Relaxed crystal structures

SrTiO3 (I4/mcm), relaxed in r2SCAN+rVV10:
{"group": "I4/mcm", "cell": {"a": 5.503, "c": 7.81}, "sites": [["Sr", "4b", 0, 0.5, 0.25], ["Ti", "4c", 0, 0, 0], ["O", "4a", 0, 0, 0.25], ["O", "8h", 0.232, 0.732, 0]]}

ZnIn2TiO6 (R3), relaxed in r2SCAN+rVV10:
{"group": "R3", "cell": {"a": 5.298, "c": 14.079}, "sites": [["Ti", "3a", 0, 0, 0.155], ["Zn", "3a", 0, 0, 0.3695], ["In", "3a", 0, 0, 0.6541], ["In", "3a", 0, 0, 0.8709], ["O", "9b", 0.2794, -0.0086, 0.2563], ["O", "9b", 0.6682, 0.9721, 0.7608]]}

TiGeO4 (I-4m2), relaxed in r2SCAN+rVV10:
{"group": "I-4m2", "cell": {"a": 3.696, "c": 9.58}, "sites": [["Ti", "2a", 0, 0, 0], ["Ge", "2c", 0, 0.5, 0.25], ["O", "4e", 0, 0, 0.2094], ["O", "4f", 0, 0.5, 0.0534]]}

Sr2TiGeO6 (P4/mmm), relaxed in r2SCAN+rVV10:
{"group": "P4/mmm", "cell": {"a": 3.861, "c": 7.637}, "sites": [["Ti", "1a", 0, 0, 0], ["Ge", "1b", 0, 0, 0.5], ["Sr", "2h", 0.5, 0.5, 0.2549], ["O", "2f", 0, 0.5, 0], ["O", "2e", 0, 0.5, 0.5], ["O", "2g", 0, 0, 0.2568]]}

Ca2ZnTiO5 (Pnma), relaxed in r2SCAN+rVV10:
{"group": "Pnma", "cell": {"a": 5.428, "b": 14.757, "c": 5.51}, "sites": [["Ca", "8d", 0.4667, 0.1165, 0.0153], ["Ti", "4a", 0, 0, 0], ["Zn", "4c", 0.9458, 0.25, 0.9388], ["O", "8d", 0.2782, 0.9817, 0.222], ["O", "8d", 0.023, 0.1296, 0.0719], ["O", "4c", 0.5895, 0.25, 0.8877]]}

InGaTiO5 (Pnma), relaxed in r2SCAN+rVV10:
{"group": "Pnma", "cell": {"a": 6.925, "b": 3.432, "c": 14.61}, "sites": [["In", "4c", 0.1006, 0.25, 0.0975], ["Ga", "4c", 0.364, 0.75, 0.2389], ["Ti", "4c", 0.1287, 0.25, 0.4239], ["O", "4c", 0.3115, 0.25, 0.3316], ["O", "4c", 0.3473, 0.25, 0.5137], ["O", "4c", 0.4004, 0.25, 0.1606], ["O", "4c", 0.1035, 0.75, 0.2011], ["O", "4c", 0.0731, 0.75, 0.4534]]}

InGaTiO5 (P21/c), relaxed in r2SCAN+rVV10:
{"group": "P2_1/n", "cell": {"a": 14.713, "b": 6.846, "c": 3.496, "beta": 92.2}, "sites": [["In", "4e", 0.0979, 0.1037, 0.2644], ["Ga", "4e", 0.236, 0.3723, 0.8249], ["Ti", "4e", 0.4279, 0.1302, 0.2336], ["O", "4e", 0.3375, 0.316, 0.1961], ["O", "4e", 0.5174, 0.3477, 0.2551], ["O", "4e", 0.1601, 0.4039, 0.2714], ["O", "4e", 0.2034, 0.1084, 0.7608], ["O", "4e", 0.4546, 0.0751, 0.7412]]}

In2TiO5 (Pnma), relaxed in r2SCAN+rVV10:
{"group": "Pnma", "cell": {"a": 9.998, "b": 3.555, "c": 10.987}, "sites": [["In", "4c", 0.1304, 0.25, 0.2221], ["In", "4c", 0.1282, 0.25, 0.5634], ["Ti", "4c", 0.1554, 0.25, 0.8908], ["O", "4c", 0.5125, 0.25, 0.1091], ["O", "4c", 0.2439, 0.25, 0.0516], ["O", "4c", 0.2398, 0.25, 0.7358], ["O", "4c", 0.48, 0.25, 0.645], ["O", "4c", 0.2932, 0.25, 0.3938]]}

In2TiO5 (Cmcm), relaxed in r2SCAN+rVV10:
{"group": "Cmcm", "cell": {"a": 3.894, "b": 10.588, "c": 10.282}, "sites": [["Ti", "4c", 0, 0.1715, 0.25], ["In", "8f", 0, 0.1409, 0.5685], ["O", "4c", 0, 0.7281, 0.25], ["O", "8f", 0, 0.0501, 0.1221], ["O", "8f", 0, 0.2976, 0.0892]]}
